Relaxed structures from a DFT study of the step Si2H6(g) → SiH3* + SiH3* (at two bonded surface atoms (bare Ge and bare Ge)) on otherwise H-covered Si(110)

They can include metastable forms, forms that only their symmetry keeps from distorting, and reference structures, such as a clean host or a free molecule. Many lattices were held, and may come from another functional. Learned potentials proposed many of the starting structures, and made any amorphous part.

A slab (2 Ge, 28 H and 60 Si atoms), relaxed in r2SCAN+rVV10 with the first 24 atoms held:
90
Lattice="11.5311 0 0 0 10.8716 0 0 0 22" pbc="T T F"
H 0 0.499 4.75
H 3.844 0.499 4.75
H 7.687 0.499 4.75
H 1.922 3.578 4.75
H 5.766 3.578 4.75
H 9.609 3.578 4.75
H 0 5.934 4.75
H 3.844 5.934 4.75
H 7.687 5.934 4.75
H 1.922 9.014 4.75
H 5.766 9.014 4.75
H 9.609 9.014 4.75
Si 0 1.359 5.967
Si 3.844 1.359 5.967
Si 7.687 1.359 5.967
Si 1.922 2.718 5.967
Si 5.766 2.718 5.967
Si 9.609 2.718 5.967
Si 0 6.795 5.967
Si 3.844 6.795 5.967
Si 7.687 6.795 5.967
Si 1.922 8.154 5.967
Si 5.766 8.154 5.967
Si 9.609 8.154 5.967
Si 0.002 0.001 7.876
Si 3.846 0.004 7.889
Si 7.683 0.002 7.88
Si 1.926 4.075 7.88
Si 5.763 4.072 7.888
Si 9.607 4.076 7.876
Si 0 5.428 7.874
Si 3.845 5.434 7.879
Si 7.685 5.431 7.874
Si 1.923 9.517 7.874
Si 5.764 9.514 7.879
Si 9.609 9.52 7.874
Si 0.003 1.367 9.788
Si 3.848 1.352 9.825
Si 7.679 1.359 9.801
Si 1.929 2.717 9.802
Si 5.761 2.725 9.825
Si 9.605 2.71 9.788
Si 3.842 6.798 9.793
Si 7.692 6.799 9.782
Si 11.527 6.792 9.784
Si 1.917 8.15 9.782
Si 5.767 8.15 9.793
Si 9.612 8.157 9.785
Si 0.002 0.014 11.705
Si 1.923 4.084 11.714
Si 5.765 4.115 11.734
Si 9.607 4.064 11.704
Si 7.701 5.44 11.695
Si 11.523 5.426 11.696
Si 3.835 5.459 11.724
Si 1.907 9.51 11.694
Si 5.773 9.489 11.725
Si 9.617 9.523 11.696
Si 3.845 10.835 11.735
Si 7.686 10.865 11.715
Si 0.002 1.373 13.621
Si 7.707 1.35 13.626
Si 1.906 2.727 13.626
Si 9.611 2.704 13.62
Si 3.816 6.833 13.636
Si 7.724 6.799 13.6
Si 11.515 6.788 13.599
Si 5.787 8.115 13.637
Si 1.88 8.15 13.597
Si 9.621 8.161 13.599
Ge 3.825 1.321 13.702
Ge 5.791 2.758 13.701
H 0.009 0.495 14.831
H 7.71 0.482 14.843
H 1.902 3.595 14.843
H 9.604 3.583 14.83
H 3.745 5.948 14.836
H 7.81 5.92 14.803
H 11.514 5.926 14.82
H 1.796 9.027 14.801
H 5.853 9.001 14.837
H 9.625 9.022 14.82
Si 3.867 0.297 15.866
Si 5.748 3.789 15.862
H 5.831 5.266 15.853
H 3.741 9.695 15.866
H 5.16 0.655 16.507
H 4.472 3.399 16.518
H 2.758 0.874 16.67
H 6.881 3.25 16.659

A slab (2 Ge, 28 H and 60 Si atoms), relaxed in rev-vdW-DF2 with the first 24 atoms held:
90
Lattice="11.5311 0 0 0 10.8716 0 0 0 22" pbc="T T F"
H 0 0.499 4.75
H 3.844 0.499 4.75
H 7.687 0.499 4.75
H 1.922 3.578 4.75
H 5.766 3.578 4.75
H 9.609 3.578 4.75
H 0 5.934 4.75
H 3.844 5.934 4.75
H 7.687 5.934 4.75
H 1.922 9.014 4.75
H 5.766 9.014 4.75
H 9.609 9.014 4.75
Si 0 1.359 5.967
Si 3.844 1.359 5.967
Si 7.687 1.359 5.967
Si 1.922 2.718 5.967
Si 5.766 2.718 5.967
Si 9.609 2.718 5.967
Si 0 6.795 5.967
Si 3.844 6.795 5.967
Si 7.687 6.795 5.967
Si 1.922 8.154 5.967
Si 5.766 8.154 5.967
Si 9.609 8.154 5.967
Si 0.002 0.004 7.888
Si 3.846 0.008 7.901
Si 7.682 0.005 7.893
Si 1.926 4.072 7.892
Si 5.763 4.069 7.901
Si 9.607 4.073 7.889
Si 0 5.431 7.886
Si 3.845 5.437 7.89
Si 7.685 5.434 7.886
Si 1.924 9.514 7.886
Si 5.764 9.511 7.891
Si 9.609 9.517 7.886
Si 3.847 1.349 9.849
Si 0.002 1.366 9.811
Si 7.678 1.358 9.825
Si 1.929 2.719 9.825
Si 5.76 2.728 9.848
Si 9.605 2.712 9.812
Si 3.842 6.796 9.815
Si 7.693 6.798 9.805
Si 11.527 6.789 9.807
Si 1.916 8.151 9.804
Si 5.767 8.152 9.816
Si 9.613 8.16 9.808
Si 0.002 0.02 11.739
Si 1.922 4.082 11.748
Si 9.607 4.058 11.74
Si 7.703 5.445 11.729
Si 11.521 5.428 11.729
Si 1.905 9.505 11.727
Si 9.618 9.521 11.73
Si 7.686 10.868 11.749
Si 5.766 4.115 11.767
Si 3.835 5.464 11.758
Si 5.774 9.485 11.76
Si 3.844 10.834 11.768
Si 7.728 6.797 13.649
Si 11.514 6.781 13.65
Si 1.878 8.152 13.646
Si 7.707 1.343 13.678
Si 0.001 1.369 13.674
Si 1.903 2.735 13.678
Si 9.609 2.709 13.674
Si 3.816 6.83 13.686
Si 5.789 8.118 13.688
Si 9.623 8.169 13.65
Ge 3.821 1.314 13.754
Ge 5.789 2.765 13.753
H 0.009 0.473 14.887
H 7.711 0.457 14.898
H 1.899 3.622 14.898
H 9.601 3.605 14.887
H 3.745 5.928 14.89
H 7.818 5.904 14.856
H 11.512 5.902 14.874
H 1.789 9.044 14.854
H 5.856 9.02 14.892
H 9.627 9.048 14.875
Si 3.867 0.28 15.931
Si 5.751 3.804 15.928
H 5.853 5.291 15.918
H 3.728 9.668 15.929
H 5.176 0.63 16.571
H 4.46 3.426 16.587
H 2.756 0.87 16.743
H 6.887 3.244 16.728

A slab (2 Ge, 28 H and 60 Si atoms), relaxed in PBEsol with the first 24 atoms held:
90
Lattice="11.5311 0 0 0 10.8716 0 0 0 22" pbc="T T F"
H 0 0.499 4.75
H 3.844 0.499 4.75
H 7.687 0.499 4.75
H 1.922 3.578 4.75
H 5.766 3.578 4.75
H 9.609 3.578 4.75
H 0 5.934 4.75
H 3.844 5.934 4.75
H 7.687 5.934 4.75
H 1.922 9.014 4.75
H 5.766 9.014 4.75
H 9.609 9.014 4.75
Si 0 1.359 5.967
Si 3.844 1.359 5.967
Si 7.687 1.359 5.967
Si 1.922 2.718 5.967
Si 5.766 2.718 5.967
Si 9.609 2.718 5.967
Si 0 6.795 5.967
Si 3.844 6.795 5.967
Si 7.687 6.795 5.967
Si 1.922 8.154 5.967
Si 5.766 8.154 5.967
Si 9.609 8.154 5.967
Si 0.002 0.001 7.876
Si 3.846 0.005 7.888
Si 7.683 0.002 7.88
Si 1.926 4.074 7.88
Si 5.763 4.072 7.889
Si 9.607 4.076 7.877
Si 0 5.429 7.874
Si 3.845 5.434 7.878
Si 7.685 5.431 7.874
Si 1.924 9.517 7.875
Si 5.764 9.514 7.878
Si 9.609 9.52 7.874
Si 0.002 1.366 9.789
Si 3.847 1.351 9.825
Si 7.679 1.359 9.801
Si 1.928 2.717 9.801
Si 5.761 2.725 9.824
Si 9.605 2.71 9.789
Si 3.842 6.798 9.792
Si 7.692 6.8 9.782
Si 11.527 6.792 9.785
Si 1.916 8.149 9.783
Si 5.767 8.15 9.791
Si 9.613 8.158 9.785
Si 0.001 0.013 11.705
Si 1.921 4.085 11.713
Si 5.765 4.115 11.733
Si 9.606 4.064 11.705
Si 7.701 5.443 11.696
Si 11.522 5.428 11.698
Si 3.835 5.459 11.723
Si 1.907 9.507 11.696
Si 5.773 9.489 11.723
Si 9.617 9.522 11.698
Si 3.844 10.833 11.733
Si 7.686 10.864 11.714
Si 0.001 1.373 13.621
Si 7.704 1.35 13.624
Si 1.905 2.727 13.624
Si 9.609 2.704 13.62
Si 3.82 6.829 13.635
Si 7.721 6.8 13.605
Si 11.516 6.788 13.603
Si 1.884 8.148 13.603
Si 5.784 8.118 13.636
Si 9.62 8.16 13.603
Ge 3.823 1.321 13.696
Ge 5.787 2.757 13.696
H 0.008 0.487 14.842
H 9.601 3.591 14.842
H 3.765 5.934 14.848
H 7.79 5.912 14.821
H 11.514 5.916 14.834
H 1.815 9.034 14.82
H 5.836 9.015 14.848
H 9.625 9.032 14.834
H 7.707 0.475 14.853
H 1.903 3.602 14.853
H 5.834 5.273 15.844
Si 3.875 0.3 15.859
Si 5.741 3.78 15.858
H 3.74 9.683 15.852
H 5.186 0.657 16.5
H 4.449 3.391 16.518
H 2.764 0.883 16.683
H 6.879 3.232 16.669
